Relaxed structures: Pm-3m YAg(110) on P2/c YTaO4(001)

3 cells of YAg(110) on 2 of YTaO4(001), with [1-10] along [100]; the film is strained by +0.3% and +0.1% in the plane and −0.1% along its normal. The learned potential PET-MAD placed the film on the substrate, for up to three pairs of terminations. DFT then relaxed up to 6 Å on each side of the interface, with the rest of the substrate held and the rest of the film rigid, and the same atoms of each slab alone.

The interface (15 Ag, 56 O, 14 Ta and 29 Y atoms), relaxed in r2SCAN+rVV10:
114
Lattice="5.1082 0 0 0 10.8633 0 0 0 43.2" pbc="T T F"
O 0.202 2.719 6.542
O 0.202 8.15 6.542
O 3.307 0.319 6.712
O 3.307 5.75 6.712
Ta 4.409 1.507 7.589
Y 1.83 4.14 7.631
Ta 4.409 6.939 7.589
Y 1.83 9.572 7.631
O 0.621 0.375 8.34
O 0.621 5.806 8.34
O 3.093 2.471 8.681
O 3.093 7.902 8.681
O 0.446 2.992 9.151
O 0.446 8.424 9.151
O 3.041 5.033 9.406
O 3.041 10.465 9.406
Y 1.645 1.291 10.231
Ta 4.214 3.819 10.242
Y 1.645 6.723 10.231
Ta 4.214 9.251 10.242
O 0.248 5.043 11.049
O 0.248 10.475 11.049
O 2.868 3.033 11.457
O 2.868 8.465 11.457
O 0.135 2.419 11.668
O 0.135 7.851 11.668
O 2.726 0.444 12.084
O 2.726 5.876 12.084
Ta 3.907 1.658 12.877
Y 1.353 4.16 12.877
Ta 3.907 7.089 12.877
Y 1.353 9.592 12.877
O 5.089 0.444 13.669
O 5.089 5.876 13.669
O 2.576 2.379 14.152
O 4.938 3.053 14.231
O 2.576 7.81 14.152
O 4.938 8.485 14.231
O 2.425 4.988 14.713
O 2.425 10.419 14.713
Y 1.053 1.271 15.506
Ta 3.607 3.774 15.506
Y 1.053 6.703 15.506
Ta 3.607 9.206 15.506
O 4.788 4.988 16.298
O 4.788 10.419 16.298
O 2.275 3.053 16.781
O 2.275 8.485 16.781
O 4.637 2.379 16.86
O 4.637 7.81 16.86
O 2.124 0.444 17.342
O 2.124 5.876 17.342
Ta 3.306 1.658 18.135
Y 0.752 4.16 18.135
Ta 3.306 7.089 18.135
Y 0.752 9.592 18.135
O 4.488 0.444 18.928
O 4.488 5.876 18.928
O 1.968 7.844 19.342
O 1.965 2.387 19.378
O 4.339 3.068 19.529
O 4.359 8.493 19.547
O 1.786 4.97 20.005
O 1.797 10.394 19.993
Y 0.468 6.733 20.744
Y 0.482 1.249 20.757
Ta 2.975 3.746 20.783
Ta 3.011 9.194 20.792
O 3.912 10.677 21.643
O 3.91 5.181 21.702
O 1.725 8.354 21.919
O 1.746 2.903 22.005
O 4.222 2.448 22.166
O 4.245 7.934 22.299
O 1.346 0.36 22.75
O 1.275 5.798 22.673
Ta 3.019 1.177 23.119
Ta 2.909 6.697 23.087
Y 0.162 4.085 23.35
Y 0.462 9.363 23.616
O 3.761 10.717 24.238
O 3.585 5.39 24.334
O 2.267 7.953 24.378
O 2.858 2.328 24.619
Y 3.052 4.116 26.123
Y 3.171 0.592 26.28
Y 2.983 7.809 26.39
Ag 0.519 2.494 26.687
Ag 0.5 5.891 26.714
Ag 0.533 9.616 26.731
Ag 3.053 2.419 28.805
Ag 3.072 5.89 28.792
Ag 3.076 9.653 28.879
Y 0.547 0.589 29.005
Y 0.51 4.177 29.018
Y 0.483 7.782 29.025
Y 3.067 0.561 31.527
Ag 0.513 2.371 31.527
Y 3.067 4.182 31.527
Ag 0.513 5.992 31.527
Y 3.067 7.803 31.527
Ag 0.513 9.614 31.527
Y 0.508 0.559 34.053
Y 0.508 4.18 34.053
Y 0.508 7.801 34.053
Ag 3.063 2.374 34.163
Ag 3.063 5.995 34.163
Ag 3.063 9.616 34.163
Ag 0.505 2.376 36.413
Ag 0.505 5.997 36.413
Ag 0.505 9.618 36.413
Y 3.062 0.567 36.628
Y 3.062 4.188 36.628
Y 3.062 7.809 36.628

The strained slab of Pm-3m YAg(110) alone (15 Ag and 15 Y atoms), relaxed in r2SCAN+rVV10:
30
Lattice="5.1082 0 0 0 10.8633 0 0 0 24" pbc="T T F"
Y 3.083 0.622 6.872
Y 3.083 4.243 6.872
Y 3.083 7.864 6.872
Ag 0.528 2.432 7.133
Ag 0.528 6.053 7.133
Ag 0.528 9.674 7.133
Ag 3.084 2.431 9.363
Ag 3.084 6.052 9.363
Ag 3.084 9.674 9.363
Y 0.53 0.62 9.481
Y 0.53 4.241 9.481
Y 0.53 7.862 9.481
Y 3.087 0.62 11.997
Ag 0.532 2.431 11.997
Y 3.087 4.241 11.997
Ag 0.532 6.052 11.997
Y 3.087 7.862 11.997
Ag 0.532 9.673 11.997
Y 0.528 0.618 14.523
Y 0.528 4.24 14.523
Y 0.528 7.861 14.523
Ag 3.083 2.433 14.634
Ag 3.083 6.054 14.634
Ag 3.083 9.675 14.634
Ag 0.525 2.435 16.884
Ag 0.525 6.056 16.884
Ag 0.525 9.677 16.884
Y 3.082 0.626 17.099
Y 3.082 4.247 17.099
Y 3.082 7.868 17.099
